Relaxed surfaces of Mn3WO6 (R3)

Miller indices refer to the conventional cell with roughly a = 5.3 Å, c = 14.1 Å. A slab's termination, or an adsorbate's site, needn't be the most stable one. Unless it was free, the lattice is the bulk crystal's, which may come from another functional.

A (0001) slab (9 Mn, 18 O and 3 W atoms, net moment 15 μB), relaxed in r2SCAN+U with the first 10 atoms held:
30
Lattice="5.3255 0 0 -2.6627 4.612 0 0 0 28.0549" pbc="T T F"
Mn 0 3.075 12.06
O 1.714 0.208 12.849
O 4.289 1.381 12.849
O 1.985 3.024 12.849
W 2.663 1.537 13.771
Mn 0 0 14.476
O 3.358 0.198 15.081
O 1.155 1.604 15.081
O 3.475 2.809 15.081
Mn 0 3.075 15.995
Mn 0 0 8.124
O -0.919 1.747 8.157
O 1.61 2.942 8.157
O -0.69 4.535 8.157
W 0 3.075 9.067
Mn 2.663 1.537 9.622
O 0.687 1.699 10.36
O -1.534 3.168 10.36
O 0.848 4.357 10.36
Mn 0 0 11.388
Mn 2.663 1.537 16.758
O -0.7 1.464 17.561
O 1.745 3.274 17.561
O -1.045 4.486 17.561
W 0 0 18.577
Mn 0 3.075 19.014
O 3.782 0.016 19.766
O 0.785 1.329 19.766
O 3.421 3.268 19.766
Mn 2.663 1.537 20.216

A (10-17) slab (18 Mn, 36 O and 6 W atoms, net moment 30 μB), relaxed in r2SCAN+U with the first 24 atoms held:
60
Lattice="5.3255 0 0 -2.6627 11.7391 0 0 0 26.5582" pbc="T T F"
O -1.037 4.853 11.348
Mn 0 2.985 11.395
Mn 2.663 1.274 11.474
O 0.696 11.057 11.617
O 1.714 5.929 11.817
W 0 9.306 12.283
Mn 2.663 10.997 12.252
O 0.812 1.152 12.417
O -0.677 7.575 12.535
O 3.818 2.257 12.898
Mn 2.663 7.213 13.237
O 1.626 9.081 13.191
Mn 0 5.502 13.317
O 0.696 3.546 13.46
O -0.949 10.157 13.66
W 0 1.795 14.126
Mn 2.663 3.486 14.094
O 3.475 5.38 14.26
O 4.648 0.064 14.377
O 1.155 6.485 14.741
O 1.626 1.57 15.034
Mn 0 11.441 15.08
Mn 2.663 9.73 15.159
O 3.358 7.774 15.303
O 3.997 1.047 7.345
O 0.738 2.431 7.943
Mn 0.033 4.25 8.255
Mn 2.672 2.369 8.466
W -0.12 0.781 8.623
O 3.474 4.238 8.754
O 2.145 10.698 8.864
O 1.724 0.426 9.093
O 1.12 5.529 9.235
Mn 0.118 10.527 9.612
O 3.365 6.832 9.789
Mn 2.667 8.722 9.774
O 4.382 1.557 10.039
W 2.655 5.104 10.376
Mn -0.009 6.716 10.503
O 0.759 8.671 10.46
O 1.956 3.336 10.662
O -1.49 9.79 11.024
O 4.362 2.651 15.449
W 2.658 5.999 15.984
O 1.965 4.261 16.239
Mn -0.015 7.683 16.178
O 0.917 9.564 16.205
O -1.531 10.84 16.509
O -1.047 5.666 16.814
Mn 2.391 2.176 16.963
Mn -0.027 3.922 16.953
O 3.325 0.385 17.12
O 1.785 6.889 17.34
O 0.614 2.31 17.829
Mn -0.061 0.427 17.903
W -0.154 10.456 17.948
O -0.854 8.728 18.034
Mn 2.449 8.697 17.969
O 1.466 10.227 18.793
O -1.144 11.321 19.114
